Relaxed crystal structures

Cs2LiCo(CN)6 (Fm-3m), relaxed in r2SCAN+rVV10:
{"group": "Fm-3m", "cell": {"a": 10.374}, "sites": [["Cs", "8c", 0.25, 0.25, 0.25], ["Li", "4a", 0, 0, 0], ["Co", "4b", 0.5, 0.5, 0.5], ["C", "24e", 0.3204, 0, 0], ["N", "24e", 0.2084, 0, 0]]}

Cs2PbFe(CN)6 (Fm-3m), relaxed in r2SCAN+rVV10:
{"group": "Fm-3m", "cell": {"a": 11.213}, "sites": [["Cs", "8c", 0.25, 0.25, 0.25], ["Pb", "4a", 0, 0, 0], ["Fe", "4b", 0.5, 0.5, 0.5], ["C", "24e", 0.3337, 0, 0], ["N", "24e", 0.2293, 0, 0]]}

Cs2PbFe(CN)6 (R-3), no spin, relaxed in r2SCAN+rVV10:
{"group": "R-3", "cell": {"a": 7.862, "c": 17.719}, "sites": [["Cs", "6c", 0, 0, 0.2453], ["Fe", "3a", 0, 0, 0], ["Pb", "3b", 0, 0, 0.5], ["C", "18f", 0.0546, 0.2209, 0.0582], ["N", "18f", 0.0832, 0.3628, 0.0906]]}

Cs2CuCo(CN)6 (Fm-3m), relaxed in r2SCAN+rVV10:
{"group": "Fm-3m", "cell": {"a": 10.384}, "sites": [["Cs", "8c", 0.25, 0.25, 0.25], ["Cu", "4a", 0, 0, 0], ["Co", "4b", 0.5, 0.5, 0.5], ["C", "24e", 0.3198, 0, 0], ["N", "24e", 0.2076, 0, 0]]}

Cs2ZnFe(CN)6 (Fm-3m), relaxed in r2SCAN+rVV10:
{"group": "Fm-3m", "cell": {"a": 10.303}, "sites": [["Cs", "8c", 0.25, 0.25, 0.25], ["Zn", "4a", 0, 0, 0], ["Fe", "4b", 0.5, 0.5, 0.5], ["C", "24e", 0.3184, 0, 0], ["N", "24e", 0.205, 0, 0]]}

Cs2HgFe(CN)6 (Fm-3m), relaxed in r2SCAN+rVV10:
{"group": "Fm-3m", "cell": {"a": 10.765}, "sites": [["Cs", "8c", 0.25, 0.25, 0.25], ["Hg", "4a", 0, 0, 0], ["Fe", "4b", 0.5, 0.5, 0.5], ["C", "24e", 0.3266, 0, 0], ["N", "24e", 0.2181, 0, 0]]}

Cs2MnFe(CN)6 (Fm-3m), relaxed in r2SCAN+rVV10:
{"group": "Fm-3m", "cell": {"a": 10.439}, "sites": [["Cs", "8c", 0.25, 0.25, 0.25], ["Mn", "4a", 0, 0, 0], ["Fe", "4b", 0.5, 0.5, 0.5], ["C", "24e", 0.3209, 0, 0], ["N", "24e", 0.209, 0, 0]]}

Cs2MgFe(CN)6 (Fm-3m), no spin, relaxed in r2SCAN+rVV10:
{"group": "Fm-3m", "cell": {"a": 10.336}, "sites": [["Cs", "8c", 0.25, 0.25, 0.25], ["Mg", "4a", 0, 0, 0], ["Fe", "4b", 0.5, 0.5, 0.5], ["C", "24e", 0.319, 0, 0], ["N", "24e", 0.2061, 0, 0]]}
